Relaxed structures from a DFT study of the gas-phase silylation Ga(C2H5)3 + Si2H6 → Ga(C2H5)2(SiH3) + SiH3CH2CH3

They can include metastable forms and fragments. Learned potentials proposed many of the starting structures.

A free molecule (4 C, 1 Ga, 13 H and 1 Si atoms, singlet), relaxed in ωB97X-D3(BJ):
19
pbc="F F F"
Ga -0.023 -0.407 0.215
C -0.478 1.318 -0.637
H 0.061 2.112 -0.089
H -0.03 1.322 -1.647
C -1.977 1.624 -0.703
H -2.429 1.65 0.303
H -2.191 2.595 -1.182
H -2.522 0.853 -1.273
C 1.867 -0.961 0.361
H 2.081 -1.15 1.429
H 1.967 -1.951 -0.121
C 2.872 0.034 -0.228
H 3.915 -0.311 -0.127
H 2.806 1.018 0.266
H 2.689 0.208 -1.301
Si -1.827 -1.766 1.046
H -1.386 -3.042 1.679
H -2.625 -1.022 2.065
H -2.769 -2.124 -0.056
